Relaxed surfaces of BaMn2V2O8 (I41/acd)

Miller indices refer to the conventional cell with roughly a = 12.6 Å, c = 8.6 Å. A slab's termination, or an adsorbate's site, needn't be the most stable one. Unless it was free, the lattice is the bulk crystal's, which may come from another functional.

A (101) slab with O added as an adsorbate (Ba8Mn16O65V16, net moment 2 μB), relaxed in r2SCAN+U with the first 30 atoms held:
105
Lattice="9.9124 0 0 1.8877 9.7309 0 0 0 30.5685" pbc="T T F"
O 9.71 1.087 6.85
O 1.365 5.413 7.321
Mn 10.245 7.272 7.344
O 8.985 8.862 7.278
Ba 9.291 3.437 7.967
O 4.114 4.834 8.102
O 6.531 6.724 8.085
O 2.046 0.241 8.169
V 0.336 0.297 8.19
O 6.79 1.821 8.408
O 1.717 8.333 8.424
V 6.478 0.083 8.538
V 2.455 4.851 8.546
Mn 5.598 3.533 8.557
O 6.684 9.688 8.707
O 9.19 6.378 8.878
O 2.008 3.216 8.994
Mn 3.423 1.411 9.104
O 7.211 4.448 9.338
V 7.502 6.17 9.272
O 9.756 1.33 9.496
Ba 4.457 7.665 9.467
O 2.271 5.926 9.855
O 9.094 9.216 10.029
Mn 10.675 7.471 10.137
O 4.706 2.719 10.221
O 7.016 6.999 10.735
Mn 1.172 2.29 10.808
O 2.633 0.666 10.877
O 9.584 3.788 10.928
Ba 7.433 2.01 11.293
O 4.618 5.218 11.582
O 1.975 8.388 11.594
V 4.295 3.558 11.709
O 9.737 6.493 11.799
Mn 8.374 8.278 11.859
O 2.614 3.371 12.081
O 5.045 0.06 12.24
V 9.279 4.868 12.215
O 4.82 8.038 12.303
V 5.234 9.69 12.29
O 10.099 1.372 12.478
Mn 6.146 6.394 12.546
O 7.594 4.716 12.623
V 11.46 9.484 12.83
O 5.31 2.941 12.924
O 9.757 9.52 12.879
Ba 2.475 6.151 13.156
O 10.259 4.383 13.518
O 2.823 0.802 13.715
Mn 1.489 2.603 13.738
O 7.693 7.48 13.791
Mn 6.52 4.012 14.317
O 5.209 5.844 14.345
O 2.228 8.889 14.312
O 7.648 2.213 14.568
Ba 5.518 0.455 14.96
O 2.692 3.727 15.076
O 10.085 6.819 15.202
V 8.379 6.865 15.255
Mn 1.866 0.24 15.513
O 0.413 1.916 15.454
O 7.856 5.24 15.59
O 3.007 6.587 15.835
V 4.702 6.69 15.773
O 5.11 8.349 15.77
V 8.642 1.737 15.863
O 5.388 3.282 15.954
Mn 11.45 8.074 16.21
O 8.213 0.108 16.31
V 3.702 3.107 16.299
O 3.366 1.447 16.444
O 7.96 7.929 16.525
Ba 10.471 4.57 16.759
O 8.334 2.808 17.152
O 5.425 5.986 17.179
Mn 6.901 4.365 17.263
O 2.884 9.361 17.353
O 3.262 3.927 17.775
O 10.859 7.055 18.047
Mn 9.096 8.933 17.976
O 5.718 0.667 18.095
O 8.273 5.281 18.618
Ba 5.45 8.711 18.576
V 0.486 0.386 18.84
O 0.709 2.106 18.826
O 5.927 3.495 18.947
Mn 4.716 5.2 18.965
O 8.692 0.086 19.267
V 5.442 1.832 19.347
Mn 2.389 3.054 19.434
O 3.34 6.595 19.357
V 1.668 6.438 19.487
O 1.289 4.755 19.623
O 3.779 1.707 19.785
O 8.533 7.999 19.838
V 7.83 6.314 19.931
O 6.134 6.475 19.858
O 3.362 9.536 19.985
Ba 8.513 3.025 20.287
O 6.418 1.421 20.608
Mn 9.984 8.86 20.836
O 10.981 7.336 20.854
O 8.23 5.443 21.266
O 8.499 0.294 21.892

A (101) slab with O added as an adsorbate (Ba8Mn16O65V16), relaxed in r2SCAN+U with the first 30 atoms held:
105
Lattice="9.9124 0 0 1.8877 9.7309 0 0 0 30.5685" pbc="T T F"
O 9.71 1.087 6.85
O 1.365 5.413 7.321
Mn 10.245 7.272 7.344
O 8.985 8.862 7.278
Ba 9.291 3.437 7.967
O 4.114 4.834 8.102
O 6.531 6.724 8.085
O 2.046 0.241 8.169
V 0.336 0.297 8.19
O 6.79 1.821 8.408
O 1.717 8.333 8.424
V 6.478 0.083 8.538
V 2.455 4.851 8.546
Mn 5.598 3.533 8.557
O 6.684 9.688 8.707
O 9.19 6.378 8.878
O 2.008 3.216 8.994
Mn 3.423 1.411 9.104
O 7.211 4.448 9.338
V 7.502 6.17 9.272
O 9.756 1.33 9.496
Ba 4.457 7.665 9.467
O 2.271 5.926 9.855
O 9.094 9.216 10.029
Mn 10.675 7.471 10.137
O 4.706 2.719 10.221
O 7.016 6.999 10.735
Mn 1.172 2.29 10.808
O 2.633 0.666 10.877
O 9.584 3.788 10.928
Ba 7.434 2.012 11.301
O 4.616 5.221 11.581
O 1.989 8.384 11.577
V 4.292 3.561 11.707
O 9.743 6.491 11.797
Mn 8.377 8.274 11.851
O 2.613 3.374 12.091
O 5.049 0.06 12.233
V 9.281 4.867 12.216
O 4.824 8.042 12.307
V 5.238 9.693 12.287
O 10.113 1.365 12.476
Mn 6.145 6.391 12.546
O 7.596 4.719 12.623
V 11.471 9.477 12.816
O 5.3 2.947 12.927
O 9.768 9.511 12.865
Ba 2.471 6.156 13.154
O 10.266 4.384 13.515
O 2.842 0.806 13.721
Mn 1.499 2.614 13.751
O 7.689 7.463 13.774
Mn 6.511 4.019 14.319
O 5.195 5.832 14.349
O 2.241 8.866 14.291
O 7.638 2.231 14.498
Ba 5.518 0.447 14.931
O 2.692 3.711 15.155
V 8.366 6.845 15.243
O 10.073 6.801 15.206
O 0.402 1.906 15.422
Mn 1.876 0.231 15.493
O 7.826 5.231 15.601
V 8.624 1.738 15.795
O 3 6.578 15.846
V 4.693 6.668 15.784
O 5.106 8.324 15.785
O 5.388 3.259 15.983
O 8.164 0.106 16.192
Mn 11.445 8.076 16.191
V 3.709 3.09 16.364
O 3.366 1.437 16.486
O 7.933 7.924 16.494
Ba 10.454 4.571 16.826
O 8.305 2.793 17.094
O 5.396 5.943 17.199
Mn 6.865 4.314 17.291
O 2.882 9.389 17.298
O 3.315 3.92 17.872
Mn 9.126 8.889 17.884
O 10.787 7.1 18.033
O 5.679 0.663 18.11
O 8.225 5.248 18.616
Ba 5.365 8.676 18.619
V 0.459 0.495 18.74
O 0.734 2.233 18.748
O 8.677 0.225 19.02
Mn 4.616 5.224 18.973
O 6.014 3.344 19.092
V 5.512 1.705 19.439
O 3.265 6.711 19.386
Mn 2.387 3.093 19.507
V 1.578 6.591 19.542
O 1.284 4.873 19.729
O 8.341 8.028 19.705
O 3.861 1.734 19.88
V 7.761 6.309 19.901
O 6.051 6.389 19.877
O 3.281 9.643 19.94
Ba 8.593 3.049 20.312
O 6.552 1.011 20.658
Mn 9.606 9.125 20.713
O 10.813 7.631 20.753
O 8.235 5.506 21.251
O 8.658 0.572 21.836

A (101) slab with O added as an adsorbate (Ba8Mn16O65V16), relaxed in r2SCAN+U with the first 30 atoms held:
105
Lattice="9.9124 0 0 1.8877 9.7309 0 0 0 30.5685" pbc="T T F"
O 9.71 1.087 6.85
O 1.365 5.413 7.321
Mn 10.245 7.272 7.344
O 8.985 8.862 7.278
Ba 9.291 3.437 7.967
O 4.114 4.834 8.102
O 6.531 6.724 8.085
O 2.046 0.241 8.169
V 0.336 0.297 8.19
O 6.79 1.821 8.408
O 1.717 8.333 8.424
V 6.478 0.083 8.538
V 2.455 4.851 8.546
Mn 5.598 3.533 8.557
O 6.684 9.688 8.707
O 9.19 6.378 8.878
O 2.008 3.216 8.994
Mn 3.423 1.411 9.104
O 7.211 4.448 9.338
V 7.502 6.17 9.272
O 9.756 1.33 9.496
Ba 4.457 7.665 9.467
O 2.271 5.926 9.855
O 9.094 9.216 10.029
Mn 10.675 7.471 10.137
O 4.706 2.719 10.221
O 7.016 6.999 10.735
Mn 1.172 2.29 10.808
O 2.633 0.666 10.877
O 9.584 3.788 10.928
Ba 7.432 2.004 11.305
O 4.614 5.219 11.579
O 1.992 8.377 11.585
V 4.29 3.559 11.707
O 9.731 6.499 11.798
Mn 8.377 8.274 11.866
O 2.611 3.37 12.087
O 5.049 0.053 12.242
V 9.274 4.87 12.212
O 4.826 8.038 12.306
V 5.238 9.689 12.286
O 10.11 1.364 12.475
Mn 6.147 6.388 12.539
O 7.59 4.719 12.627
V 11.472 9.473 12.82
O 5.3 2.944 12.924
O 9.77 9.508 12.863
Ba 2.472 6.141 13.172
O 10.253 4.381 13.506
O 2.828 0.803 13.712
Mn 1.483 2.615 13.752
O 7.705 7.485 13.841
Mn 6.513 4.015 14.322
O 5.227 5.837 14.333
O 2.224 8.873 14.309
O 7.628 2.194 14.511
Ba 5.468 0.459 14.976
O 2.668 3.743 15.108
O 10.087 6.789 15.19
V 8.401 6.862 15.288
O 10.275 1.883 15.416
Mn 1.877 0.229 15.487
O 7.842 5.257 15.604
V 8.601 1.7 15.808
O 3.043 6.594 15.814
V 4.735 6.686 15.766
O 5.152 8.348 15.776
O 5.378 3.281 15.957
Mn 1.573 8.032 16.219
O 8.104 0.032 16.256
V 3.689 3.123 16.322
O 3.338 1.467 16.442
O 8.034 7.958 16.609
Ba 10.449 4.552 16.901
O 8.28 2.766 17.066
O 5.423 5.955 17.169
Mn 6.87 4.326 17.296
O 2.869 9.436 17.286
O 3.282 3.932 17.814
Mn 9.159 8.95 17.83
O 5.725 0.742 17.98
O 10.881 7.047 17.98
O 8.297 5.247 18.545
Ba 5.391 8.721 18.629
V 0.424 0.489 18.742
O 0.695 2.212 18.76
O 8.572 0.142 18.869
O 5.958 3.466 19.047
Mn 4.684 5.243 18.99
V 5.487 1.781 19.324
O 3.374 6.713 19.383
Mn 2.38 3.095 19.49
V 1.669 6.572 19.523
O 8.468 8.132 19.453
O 1.346 4.85 19.731
O 3.825 1.713 19.755
V 7.889 6.406 19.759
O 6.181 6.481 19.787
O 3.26 9.605 19.895
O 6.47 1.137 20.539
Ba 8.564 3.085 20.506
O 10.914 7.597 20.675
Mn 9.783 9.325 20.71
O 8.366 5.716 21.161
O 8.91 0.76 21.46

A (101) slab with O added as an adsorbate (Ba8Mn16O65V16, net moment 2 μB), relaxed in r2SCAN+U with the first 30 atoms held:
105
Lattice="9.9124 0 0 1.8877 9.7309 0 0 0 30.5685" pbc="T T F"
O 9.71 1.087 6.85
O 1.365 5.413 7.321
Mn 10.245 7.272 7.344
O 8.985 8.862 7.278
Ba 9.291 3.437 7.967
O 4.114 4.834 8.102
O 6.531 6.724 8.085
O 2.046 0.241 8.169
V 0.336 0.297 8.19
O 6.79 1.821 8.408
O 1.717 8.333 8.424
V 6.478 0.083 8.538
V 2.455 4.851 8.546
Mn 5.598 3.533 8.557
O 6.684 9.688 8.707
O 9.19 6.378 8.878
O 2.008 3.216 8.994
Mn 3.423 1.411 9.104
O 7.211 4.448 9.338
V 7.502 6.17 9.272
O 9.756 1.33 9.496
Ba 4.457 7.665 9.467
O 2.271 5.926 9.855
O 9.094 9.216 10.029
Mn 10.675 7.471 10.137
O 4.706 2.719 10.221
O 7.016 6.999 10.735
Mn 1.172 2.29 10.808
O 2.633 0.666 10.877
O 9.584 3.788 10.928
Ba 7.434 2.011 11.301
O 4.617 5.22 11.582
O 1.985 8.386 11.581
V 4.293 3.56 11.708
O 9.741 6.492 11.797
Mn 8.376 8.275 11.854
O 2.614 3.372 12.09
O 5.047 0.059 12.235
V 9.281 4.868 12.216
O 4.822 8.041 12.306
V 5.237 9.692 12.288
O 10.11 1.367 12.477
Mn 6.145 6.392 12.548
O 7.597 4.717 12.623
V 11.468 9.479 12.819
O 5.302 2.945 12.926
O 9.765 9.514 12.868
Ba 2.472 6.155 13.157
O 10.266 4.383 13.515
O 2.837 0.804 13.72
Mn 1.498 2.612 13.751
O 7.686 7.466 13.776
Mn 6.512 4.017 14.319
O 5.197 5.83 14.349
O 2.238 8.87 14.295
O 7.639 2.229 14.515
Ba 5.518 0.447 14.942
O 2.692 3.714 15.142
V 8.368 6.848 15.244
O 10.073 6.803 15.2
O 0.402 1.908 15.43
Mn 1.872 0.23 15.498
O 7.83 5.232 15.599
V 8.626 1.741 15.812
O 3 6.577 15.841
V 4.693 6.668 15.783
O 5.105 8.324 15.782
O 5.389 3.262 15.981
O 8.173 0.109 16.216
Mn 11.444 8.072 16.196
V 3.708 3.091 16.354
O 3.363 1.437 16.475
O 7.94 7.925 16.499
Ba 10.459 4.573 16.817
O 8.309 2.798 17.112
O 5.396 5.949 17.199
Mn 6.864 4.324 17.286
O 2.882 9.378 17.308
O 3.31 3.916 17.857
Mn 9.121 8.901 17.903
O 10.799 7.089 18.029
O 5.677 0.668 18.09
O 8.228 5.265 18.61
Ba 5.368 8.674 18.614
V 0.463 0.475 18.756
O 0.737 2.208 18.753
Mn 4.637 5.21 18.981
O 8.679 0.219 19.067
O 5.996 3.366 19.081
V 5.5 1.712 19.42
O 3.274 6.675 19.398
Mn 2.389 3.084 19.497
V 1.584 6.555 19.532
O 1.273 4.838 19.703
O 8.365 8.045 19.731
O 3.847 1.721 19.866
V 7.774 6.323 19.904
O 6.067 6.41 19.875
O 3.286 9.624 19.954
Ba 8.57 3.058 20.264
O 6.539 1.043 20.626
O 10.815 7.561 20.756
Mn 9.654 9.108 20.755
O 8.234 5.5 21.246
O 8.618 0.421 21.883

A (101) slab with O2H added as an adsorbate (Ba8HMn16O66V16, net moment 1 μB), relaxed in r2SCAN+U with the first 30 atoms held:
107
Lattice="9.9124 0 0 1.8877 9.7309 0 0 0 30.5685" pbc="T T F"
O 9.71 1.087 6.85
O 1.365 5.413 7.321
Mn 10.245 7.272 7.344
O 8.985 8.862 7.278
Ba 9.291 3.437 7.967
O 4.114 4.834 8.102
O 6.531 6.724 8.085
O 2.046 0.241 8.169
V 0.336 0.297 8.19
O 6.79 1.821 8.408
O 1.717 8.333 8.424
V 6.478 0.083 8.538
V 2.455 4.851 8.546
Mn 5.598 3.533 8.557
O 6.684 9.688 8.707
O 9.19 6.378 8.878
O 2.008 3.216 8.994
Mn 3.423 1.411 9.104
O 7.211 4.448 9.338
V 7.502 6.17 9.272
O 9.756 1.33 9.496
Ba 4.457 7.665 9.467
O 2.271 5.926 9.855
O 9.094 9.216 10.029
Mn 10.675 7.471 10.137
O 4.706 2.719 10.221
O 7.016 6.999 10.735
Mn 1.172 2.29 10.808
O 2.633 0.666 10.877
O 9.584 3.788 10.928
Ba 7.439 2.016 11.281
O 4.623 5.209 11.578
O 1.957 8.394 11.602
V 4.3 3.55 11.712
O 9.737 6.49 11.799
Mn 8.37 8.28 11.855
O 2.62 3.363 12.083
O 5.033 0.055 12.233
V 9.285 4.866 12.22
O 4.806 8.029 12.291
V 5.223 9.682 12.291
O 10.094 1.374 12.481
Mn 6.142 6.395 12.55
O 7.601 4.715 12.624
V 11.445 9.49 12.841
O 5.324 2.93 12.922
O 9.739 9.535 12.887
Ba 2.48 6.159 13.131
O 10.271 4.38 13.521
O 2.815 0.784 13.722
Mn 1.493 2.583 13.739
O 7.666 7.493 13.776
Mn 6.526 4.014 14.314
O 5.186 5.825 14.333
O 2.212 8.896 14.32
O 7.675 2.229 14.598
Ba 5.556 0.469 14.914
O 2.713 3.668 15.078
V 8.352 6.894 15.25
O 10.055 6.856 15.177
Mn 1.864 0.228 15.548
O 0.432 1.905 15.475
O 7.839 5.264 15.577
O 2.964 6.553 15.815
V 4.664 6.666 15.763
O 5.076 8.32 15.755
V 8.663 1.753 15.899
O 5.404 3.259 15.953
Mn 11.441 8.071 16.224
V 3.72 3.06 16.308
O 8.215 0.137 16.355
O 3.413 1.392 16.465
O 7.939 7.98 16.505
Ba 10.501 4.615 16.678
O 8.373 2.849 17.177
Mn 6.872 4.365 17.237
O 5.391 5.967 17.163
O 2.873 9.311 17.388
O 3.264 3.889 17.766
O 10.742 7.102 18.026
Mn 9.15 8.896 18.008
O 5.807 0.7 18.284
O 8.187 5.314 18.576
Ba 5.517 8.717 18.556
V 0.505 0.292 18.914
O 0.755 2.003 18.86
O 5.918 3.504 18.954
Mn 4.656 5.194 18.952
O 3.253 6.554 19.275
O 8.727 0.033 19.428
Mn 2.379 3.053 19.432
V 5.488 1.881 19.487
O 1.183 4.694 19.523
V 1.582 6.406 19.451
O 8.357 7.995 19.744
O 3.822 1.772 19.875
V 7.72 6.328 19.902
O 6.018 6.457 19.865
O 3.43 9.458 20.024
Ba 8.627 3.179 20.102
O 6.489 1.592 20.813
O 10.98 7.23 20.828
Mn 9.807 8.778 20.908
O 8.196 5.475 21.225
H 7.037 0.86 22.112
O 7.732 0.26 22.547
O 8.997 8.709 22.557

A (101) slab with O2H added as an adsorbate (Ba8HMn16O66V16, net moment 1 μB), relaxed in r2SCAN+U with the first 30 atoms held:
107
Lattice="9.9124 0 0 1.8877 9.7309 0 0 0 30.5685" pbc="T T F"
O 9.71 1.087 6.85
O 1.365 5.413 7.321
Mn 10.245 7.272 7.344
O 8.985 8.862 7.278
Ba 9.291 3.437 7.967
O 4.114 4.834 8.102
O 6.531 6.724 8.085
O 2.046 0.241 8.169
V 0.336 0.297 8.19
O 6.79 1.821 8.408
O 1.717 8.333 8.424
V 6.478 0.083 8.538
V 2.455 4.851 8.546
Mn 5.598 3.533 8.557
O 6.684 9.688 8.707
O 9.19 6.378 8.878
O 2.008 3.216 8.994
Mn 3.423 1.411 9.104
O 7.211 4.448 9.338
V 7.502 6.17 9.272
O 9.756 1.33 9.496
Ba 4.457 7.665 9.467
O 2.271 5.926 9.855
O 9.094 9.216 10.029
Mn 10.675 7.471 10.137
O 4.706 2.719 10.221
O 7.016 6.999 10.735
Mn 1.172 2.29 10.808
O 2.633 0.666 10.877
O 9.584 3.788 10.928
Ba 7.437 2.016 11.293
O 4.618 5.215 11.579
O 1.97 8.391 11.592
V 4.296 3.555 11.71
O 9.741 6.488 11.796
Mn 8.373 8.279 11.85
O 2.617 3.367 12.091
O 5.038 0.059 12.234
V 9.284 4.865 12.219
O 4.813 8.037 12.299
V 5.228 9.689 12.292
O 10.103 1.371 12.48
Mn 6.142 6.392 12.547
O 7.6 4.712 12.622
V 11.457 9.485 12.831
O 5.312 2.94 12.926
O 9.752 9.526 12.879
Ba 2.473 6.159 13.146
O 10.271 4.379 13.517
O 2.827 0.794 13.727
Mn 1.499 2.598 13.75
O 7.674 7.468 13.753
Mn 6.516 4.019 14.318
O 5.188 5.831 14.344
O 2.227 8.883 14.308
O 7.654 2.235 14.557
Ba 5.533 0.459 14.928
O 2.702 3.688 15.135
O 10.066 6.823 15.168
V 8.361 6.862 15.224
O 0.416 1.908 15.449
Mn 1.863 0.229 15.53
O 7.83 5.244 15.587
O 2.979 6.564 15.83
V 4.675 6.668 15.778
O 5.084 8.323 15.783
V 8.644 1.752 15.853
O 5.393 3.253 15.975
Mn 11.44 8.07 16.202
O 8.195 0.125 16.276
V 3.714 3.07 16.352
O 3.38 1.413 16.485
O 7.938 7.957 16.461
Ba 10.481 4.597 16.759
O 8.343 2.825 17.146
O 5.384 5.944 17.183
Mn 6.853 4.332 17.262
O 2.862 9.364 17.36
O 3.296 3.899 17.844
Mn 9.134 8.889 17.917
O 10.74 7.091 17.994
O 5.74 0.714 18.143
O 8.179 5.284 18.593
Ba 5.44 8.712 18.617
V 0.473 0.415 18.841
O 0.752 2.14 18.804
Mn 4.596 5.209 18.957
O 6 3.416 19.066
O 8.69 0.153 19.246
O 3.223 6.66 19.339
V 5.564 1.765 19.47
Mn 2.405 3.065 19.5
V 1.541 6.53 19.493
O 8.211 8.028 19.585
O 1.224 4.796 19.658
O 3.904 1.758 19.917
O 5.981 6.402 19.873
V 7.688 6.359 19.861
O 3.348 9.59 20.006
Ba 8.623 3.217 20.167
O 6.675 1.182 20.663
O 10.815 7.532 20.708
Mn 9.583 9.086 20.795
O 8.221 5.61 21.245
H 8.025 7.162 22.495
O 9.078 8.705 22.532
O 7.811 8.113 22.597

A (101) slab with O2H added as an adsorbate (Ba8HMn16O66V16, net moment 1 μB), relaxed in r2SCAN+U with the first 30 atoms held:
107
Lattice="9.9124 0 0 1.8877 9.7309 0 0 0 30.5685" pbc="T T F"
O 9.71 1.087 6.85
O 1.365 5.413 7.321
Mn 10.245 7.272 7.344
O 8.985 8.862 7.278
Ba 9.291 3.437 7.967
O 4.114 4.834 8.102
O 6.531 6.724 8.085
O 2.046 0.241 8.169
V 0.336 0.297 8.19
O 6.79 1.821 8.408
O 1.717 8.333 8.424
V 6.478 0.083 8.538
V 2.455 4.851 8.546
Mn 5.598 3.533 8.557
O 6.684 9.688 8.707
O 9.19 6.378 8.878
O 2.008 3.216 8.994
Mn 3.423 1.411 9.104
O 7.211 4.448 9.338
V 7.502 6.17 9.272
O 9.756 1.33 9.496
Ba 4.457 7.665 9.467
O 2.271 5.926 9.855
O 9.094 9.216 10.029
Mn 10.675 7.471 10.137
O 4.706 2.719 10.221
O 7.016 6.999 10.735
Mn 1.172 2.29 10.808
O 2.633 0.666 10.877
O 9.584 3.788 10.928
Ba 7.434 2.011 11.303
O 4.615 5.22 11.582
O 1.985 8.384 11.583
V 4.292 3.559 11.708
O 9.741 6.491 11.797
Mn 8.376 8.274 11.853
O 2.614 3.371 12.091
O 5.047 0.059 12.234
V 9.28 4.867 12.216
O 4.822 8.041 12.305
V 5.236 9.692 12.288
O 10.11 1.365 12.478
Mn 6.143 6.391 12.548
O 7.596 4.716 12.623
V 11.468 9.477 12.821
O 5.301 2.945 12.927
O 9.765 9.512 12.868
Ba 2.471 6.153 13.16
O 10.265 4.381 13.515
O 2.837 0.802 13.721
Mn 1.497 2.609 13.753
O 7.683 7.462 13.772
Mn 6.51 4.016 14.322
O 2.237 8.868 14.299
O 5.194 5.833 14.35
O 7.639 2.228 14.512
Ba 5.517 0.448 14.941
O 2.69 3.711 15.145
V 8.363 6.844 15.241
O 10.068 6.802 15.198
O 0.403 1.901 15.431
Mn 1.871 0.229 15.5
O 7.826 5.23 15.599
V 8.624 1.736 15.81
O 2.996 6.577 15.844
V 4.69 6.668 15.787
O 5.099 8.325 15.79
O 5.387 3.259 15.981
O 8.167 0.105 16.208
Mn 11.439 8.07 16.197
V 3.707 3.087 16.356
O 3.363 1.433 16.477
O 7.929 7.923 16.492
Ba 10.453 4.57 16.821
O 8.31 2.795 17.107
O 5.394 5.945 17.198
Mn 6.866 4.32 17.293
O 2.887 9.385 17.327
O 3.307 3.911 17.86
Mn 9.109 8.883 17.898
O 10.785 7.086 18.019
O 5.682 0.671 18.104
O 8.221 5.267 18.617
Ba 5.375 8.681 18.622
V 0.451 0.473 18.765
O 0.735 2.198 18.768
O 8.675 0.207 19.027
Mn 4.628 5.213 18.979
O 5.994 3.372 19.085
V 5.512 1.719 19.432
O 3.266 6.682 19.384
Mn 2.394 3.082 19.503
V 1.577 6.553 19.524
O 1.271 4.833 19.701
O 8.338 8.044 19.724
O 3.855 1.72 19.881
V 7.759 6.331 19.904
O 6.049 6.413 19.875
O 3.258 9.611 20
Ba 8.579 3.089 20.314
O 6.569 1.067 20.634
O 10.824 7.566 20.741
Mn 9.649 9.125 20.753
O 8.223 5.524 21.255
H 2.541 9.603 21.649
O 8.822 0.56 21.796
O 1.927 9.713 22.412

A (101) slab with O2H added as an adsorbate (Ba8HMn16O66V16, net moment 1 μB), relaxed in r2SCAN+U with the first 30 atoms held:
107
Lattice="9.9124 0 0 1.8877 9.7309 0 0 0 30.5685" pbc="T T F"
O 9.71 1.087 6.85
O 1.365 5.413 7.321
Mn 10.245 7.272 7.344
O 8.985 8.862 7.278
Ba 9.291 3.437 7.967
O 4.114 4.834 8.102
O 6.531 6.724 8.085
O 2.046 0.241 8.169
V 0.336 0.297 8.19
O 6.79 1.821 8.408
O 1.717 8.333 8.424
V 6.478 0.083 8.538
V 2.455 4.851 8.546
Mn 5.598 3.533 8.557
O 6.684 9.688 8.707
O 9.19 6.378 8.878
O 2.008 3.216 8.994
Mn 3.423 1.411 9.104
O 7.211 4.448 9.338
V 7.502 6.17 9.272
O 9.756 1.33 9.496
Ba 4.457 7.665 9.467
O 2.271 5.926 9.855
O 9.094 9.216 10.029
Mn 10.675 7.471 10.137
O 4.706 2.719 10.221
O 7.016 6.999 10.735
Mn 1.172 2.29 10.808
O 2.633 0.666 10.877
O 9.584 3.788 10.928
Ba 7.434 2.012 11.299
O 4.618 5.219 11.58
O 1.981 8.387 11.583
V 4.294 3.559 11.708
O 9.741 6.491 11.797
Mn 8.375 8.275 11.854
O 2.616 3.371 12.089
O 5.046 0.06 12.233
V 9.282 4.867 12.217
O 4.821 8.04 12.303
V 5.236 9.691 12.288
O 10.108 1.368 12.478
Mn 6.144 6.392 12.548
O 7.598 4.717 12.624
V 11.465 9.48 12.822
O 5.306 2.944 12.926
O 9.761 9.517 12.871
Ba 2.472 6.155 13.15
O 10.267 4.381 13.515
O 2.835 0.801 13.72
Mn 1.499 2.607 13.749
O 7.678 7.47 13.773
Mn 6.514 4.017 14.322
O 5.192 5.828 14.346
O 2.234 8.873 14.297
O 7.645 2.23 14.528
Ba 5.526 0.453 14.939
O 2.696 3.704 15.137
O 10.066 6.809 15.186
V 8.361 6.855 15.242
O 0.408 1.906 15.435
Mn 1.869 0.229 15.502
O 7.824 5.239 15.597
V 8.633 1.745 15.826
O 2.989 6.571 15.833
V 4.684 6.666 15.779
O 5.095 8.322 15.778
O 5.391 3.259 15.979
O 8.183 0.115 16.236
Mn 11.437 8.067 16.194
V 3.711 3.083 16.351
O 3.37 1.427 16.476
O 7.94 7.938 16.494
Ba 10.464 4.577 16.791
O 8.323 2.811 17.12
O 5.386 5.951 17.194
Mn 6.861 4.33 17.288
O 2.879 9.364 17.321
O 3.307 3.911 17.848
Mn 9.134 8.898 17.916
O 10.769 7.087 18.009
O 5.707 0.691 18.094
O 8.208 5.297 18.601
Ba 5.414 8.691 18.59
O 0.76 2.168 18.743
V 0.476 0.447 18.775
Mn 4.62 5.217 18.978
O 8.708 0.19 19.119
O 5.996 3.388 19.079
V 5.527 1.73 19.43
O 3.235 6.656 19.39
Mn 2.398 3.073 19.488
V 1.547 6.528 19.513
O 1.236 4.802 19.667
O 8.306 8.067 19.708
O 3.869 1.724 19.872
V 7.74 6.348 19.893
O 6.031 6.425 19.871
O 3.324 9.594 19.982
Ba 8.608 3.13 20.254
O 6.582 1.072 20.628
O 10.772 7.517 20.732
Mn 9.606 9.091 20.787
O 8.213 5.546 21.242
H 0.491 0.387 21.492
O 9.7 0.999 21.804
O 8.651 0.131 22.209

A (101) slab with OH added as an adsorbate (Ba8HMn16O65V16, net moment 1 μB), relaxed in r2SCAN+U with the first 30 atoms held:
106
Lattice="9.9124 0 0 1.8877 9.7309 0 0 0 30.5685" pbc="T T F"
O 9.71 1.087 6.85
O 1.365 5.413 7.321
Mn 10.245 7.272 7.344
O 8.985 8.862 7.278
Ba 9.291 3.437 7.967
O 4.114 4.834 8.102
O 6.531 6.724 8.085
O 2.046 0.241 8.169
V 0.336 0.297 8.19
O 6.79 1.821 8.408
O 1.717 8.333 8.424
V 6.478 0.083 8.538
V 2.455 4.851 8.546
Mn 5.598 3.533 8.557
O 6.684 9.688 8.707
O 9.19 6.378 8.878
O 2.008 3.216 8.994
Mn 3.423 1.411 9.104
O 7.211 4.448 9.338
V 7.502 6.17 9.272
O 9.756 1.33 9.496
Ba 4.457 7.665 9.467
O 2.271 5.926 9.855
O 9.094 9.216 10.029
Mn 10.675 7.471 10.137
O 4.706 2.719 10.221
O 7.016 6.999 10.735
Mn 1.172 2.29 10.808
O 2.633 0.666 10.877
O 9.584 3.788 10.928
Ba 7.439 2.019 11.297
O 4.626 5.216 11.57
O 1.983 8.394 11.565
V 4.301 3.558 11.71
O 9.745 6.488 11.8
Mn 8.376 8.271 11.849
O 2.624 3.373 12.101
O 5.047 0.06 12.214
V 9.292 4.863 12.226
O 4.821 8.036 12.298
V 5.238 9.687 12.283
O 10.118 1.367 12.473
O 7.611 4.717 12.638
Mn 6.147 6.388 12.555
V 11.467 9.482 12.809
O 5.313 2.943 12.927
O 9.761 9.52 12.864
Ba 2.478 6.172 13.116
O 10.293 4.382 13.518
O 2.852 0.798 13.722
Mn 1.525 2.605 13.761
O 7.66 7.48 13.766
Mn 6.501 4.018 14.341
O 5.166 5.785 14.331
O 2.239 8.855 14.273
O 7.644 2.244 14.505
Ba 5.556 0.466 14.89
O 2.711 3.621 15.25
O 10.037 6.831 15.179
V 8.336 6.878 15.247
O 0.413 1.88 15.393
Mn 1.881 0.197 15.485
O 7.794 5.264 15.602
V 8.643 1.756 15.8
O 2.952 6.522 15.815
V 4.65 6.612 15.772
O 5.073 8.26 15.752
O 5.378 3.219 16.029
O 8.176 0.135 16.225
Mn 11.437 8.071 16.174
O 3.426 1.332 16.508
V 3.723 2.994 16.456
O 7.921 7.986 16.482
Ba 10.485 4.589 16.772
O 8.352 2.832 17.083
O 5.357 5.897 17.183
Mn 6.886 4.323 17.304
O 2.883 9.335 17.274
Mn 9.157 8.945 17.907
O 3.318 3.8 18.007
O 10.752 7.18 17.998
O 5.766 0.757 18.229
O 0.896 2.214 18.507
Ba 5.48 8.688 18.544
O 8.25 5.283 18.582
V 0.559 0.518 18.702
Mn 4.63 5.21 19.003
O 6.065 3.444 19.102
O 8.791 0.32 19.16
O 3.268 6.709 19.305
V 5.592 1.827 19.541
O 1.287 4.816 19.519
V 1.588 6.578 19.461
Mn 2.397 3.135 19.59
O 8.24 8.044 19.602
O 3.897 1.909 19.938
V 7.74 6.346 19.856
O 6.028 6.402 19.866
O 3.443 9.727 19.89
Ba 8.86 3.228 20.258
O 10.88 7.511 20.729
Mn 9.623 9.12 20.677
O 6.655 1.222 20.762
O 1.538 2.721 21.175
O 8.28 5.608 21.222
H 1.849 1.84 21.425
